Relaxed structures from a DFT study of the gas-phase ligand exchange Cu(Me-amd) + SiH2Cl2 → CuCl + SiH2ClN(C(CH3)(NCH3))(CH3); Me-amd: N,N'-dimethylacetamidinate

They can include metastable forms and fragments. Learned potentials proposed many of the starting structures.

A free molecule (4 C, 1 Cl, 11 H, 2 N and 1 Si atoms, singlet), relaxed in ωB97X-D3(BJ):
19
pbc="F F F"
C 1.924 -0.121 1.678
H 2.565 -1.017 1.635
H 2.515 0.738 1.321
H 1.671 0.055 2.736
N 0.725 -0.335 0.912
C 0.29 0.345 -0.098
C 0.883 1.543 -0.772
H 0.171 2.382 -0.731
H 1.067 1.318 -1.834
H 1.825 1.852 -0.305
N -0.879 -0.215 -0.506
C -1.689 0.247 -1.611
H -1.14 0.205 -2.567
H -2.565 -0.408 -1.691
H -2.045 1.28 -1.454
Si -0.983 -1.542 0.692
H -1.392 -1.205 2.071
H -0.117 -2.723 0.499
Cl -2.828 -2.398 0.023

The products' complex (4 C, 2 Cl, 1 Cu, 11 H, 2 N and 1 Si atoms, singlet), relaxed in ωB97X-D3(BJ):
21
pbc="F F F"
Cu -1.07 -0.348 2.246
C 1.608 -1.266 1.669
H 1.892 -2.143 1.064
H 2.482 -0.6 1.752
H 1.356 -1.62 2.677
N 0.451 -0.569 1.108
C 0.529 -0.053 -0.075
C 1.819 -0.048 -0.856
H 2.538 0.651 -0.4
H 1.672 0.232 -1.904
H 2.274 -1.048 -0.827
N -0.587 0.506 -0.642
C -0.438 1.537 -1.675
H -1.362 2.13 -1.721
H -0.268 1.111 -2.677
H 0.381 2.225 -1.421
Cl -3.092 -0.245 -2.175
Si -2.228 -0.039 -0.305
H -2.21 -1.383 0.292
H -3.011 0.992 0.39
Cl -2.736 -0.021 3.479

The reactants' complex (4 C, 2 Cl, 1 Cu, 11 H, 2 N and 1 Si atoms, singlet), relaxed in ωB97X-D3(BJ):
21
pbc="F F F"
Cu 0.653 0.939 0.979
C -1.243 -1.705 0.714
H -1.306 -1.755 1.811
H -0.869 -2.686 0.363
H -2.277 -1.589 0.336
N -0.383 -0.61 0.34
C -0.114 -0.302 -0.928
C -0.656 -1.111 -2.078
H -0.351 -0.708 -3.051
H -1.756 -1.135 -2.033
H -0.305 -2.152 -2
N 0.659 0.767 -1.046
C 1.1 1.284 -2.32
H 1.735 2.165 -2.147
H 1.705 0.558 -2.896
H 0.263 1.611 -2.967
Cl 1.617 2.25 4.633
Si 0.629 1.106 3.25
H 0.972 -0.293 3.563
H 1.295 1.917 1.995
Cl -1.367 1.451 3.48
